Relaxed crystal structures

Ba6Ru3O14 (P3), relaxed in r2SCAN:
{"group": "P3", "cell": {"a": 9.549, "c": 5.228}, "sites": [["Ba", "3d", 0.0096, 0.4399, 0], ["Ba", "3d", 0.3122, 0.2261, 0.465], ["Ru", "1a", 0, 0, 0.0238], ["Ru", "1b", "1/3", "2/3", 0.5598], ["Ru", "1c", "2/3", "1/3", 0.7047], ["O", "1a", 0, 0, 0.6836], ["O", "1b", "1/3", "2/3", 0.2195], ["O", "3d", 0.0549, 0.1949, 0.1644], ["O", "3d", 0.1997, 0.7297, 0.6879], ["O", "3d", 0.4681, 0.2713, 0.9133], ["O", "3d", 0.5276, 0.1348, 0.5017]]}

Gd2Ru2O7 (Fd-3m), relaxed in r2SCAN+U:
{"group": "Fd-3m", "origin": 2, "cell": {"a": 10.246}, "sites": [["Gd", "16c", 0, 0, 0], ["Ru", "16d", 0.5, 0.5, 0.5], ["O", "8a", 0.125, 0.125, 0.125], ["O", "48f", 0.4152, 0.125, 0.125]]}

CaMoO4 (I41/a), no spin, relaxed in r2SCAN:
{"group": "I4_1/a", "origin": 2, "cell": {"a": 5.226, "c": 11.382}, "sites": [["Ca", "4a", 0, 0.25, 0.125], ["Mo", "4b", 0, 0.25, 0.625], ["O", "16f", 0.1505, 0.0075, 0.7098]]}

Mg3RuO6 (R3), relaxed in r2SCAN:
{"group": "R3", "cell": {"a": 5.108, "c": 13.716}, "sites": [["Mg", "3a", 0, 0, 0.352], ["Mg", "3a", 0, 0, 0.6398], ["Mg", "3a", 0, 0, 0.8491], ["Ru", "3a", 0, 0, 0.1495], ["O", "9b", 0.2904, -0.0084, 0.2392], ["O", "9b", 0.666, 0.966, 0.7444]]}
